Relaxed surfaces of YCuOSe (P4/nmm)

Miller indices refer to the conventional cell with roughly a = 3.9 Å, c = 8.7 Å. A slab's termination, or an adsorbate's site, needn't be the most stable one. Unless it was free, the lattice is the bulk crystal's, which may come from another functional.

A (001) slab with CO added as an adsorbate (1 C, 4 Cu, 5 O, 4 Se and 4 Y atoms), relaxed in r2SCAN+rVV10 with the first 10 atoms held:
18
Lattice="5.4564 0 0 0 5.4564 0 0 0 23.9693" pbc="T T F"
Cu 2.728 1.364 7.296
Cu 2.728 4.092 7.296
Se 4.472 0 7.579
Se 0.985 2.728 7.579
Y 1.326 0 9.636
Y 4.13 2.728 9.636
O 2.728 1.364 10.692
O 2.728 4.092 10.692
O 0 1.364 10.777
O 0 4.092 10.777
Y 1.393 2.733 11.831
Y 4.08 5.436 11.848
Se 1.456 5.454 13.6
Se 3.793 3.036 13.856
Cu 5.336 1.457 14.189
Cu 0.302 3.867 14.93
C 1.084 3.337 16.476
O 1.637 2.991 17.405

A (001) slab with CO added as an adsorbate (1 C, 4 Cu, 5 O, 4 Se and 4 Y atoms), relaxed in r2SCAN+rVV10 with the first 10 atoms held:
18
Lattice="5.4564 0 0 0 5.4564 0 0 0 23.9693" pbc="T T F"
Cu 2.728 1.364 7.296
Cu 2.728 4.092 7.296
Se 4.472 0 7.579
Se 0.985 2.728 7.579
Y 1.326 0 9.636
Y 4.13 2.728 9.636
O 2.728 1.364 10.692
O 2.728 4.092 10.692
O 0 1.364 10.777
O 0 4.092 10.777
Y 1.382 2.728 11.816
Y 4.091 0 11.871
Se 3.864 2.73 13.573
Se 1.474 5.453 13.644
Cu 0.168 1.565 14.648
Cu 0.179 3.879 14.657
C 1.199 2.719 15.857
O 1.836 2.703 16.812

A (001) slab (4 Cu, 4 O, 4 Se and 4 Y atoms), relaxed in r2SCAN+rVV10 with the first 10 atoms held:
16
Lattice="5.4564 0 0 0 5.4564 0 0 0 23.9693" pbc="T T F"
Cu 2.728 1.364 7.296
Cu 2.728 4.092 7.296
Se 4.472 0 7.579
Se 0.985 2.728 7.579
Y 1.326 0 9.636
Y 4.13 2.728 9.636
O 2.728 1.364 10.692
O 2.728 4.092 10.692
O 0 1.364 10.777
O 0 4.092 10.777
Y 4.053 0 11.83
Y 1.405 2.728 11.836
Se 1.719 0.025 13.859
Se 3.691 2.754 13.914
Cu 5.434 1.386 14.176
Cu 5.448 4.105 14.178
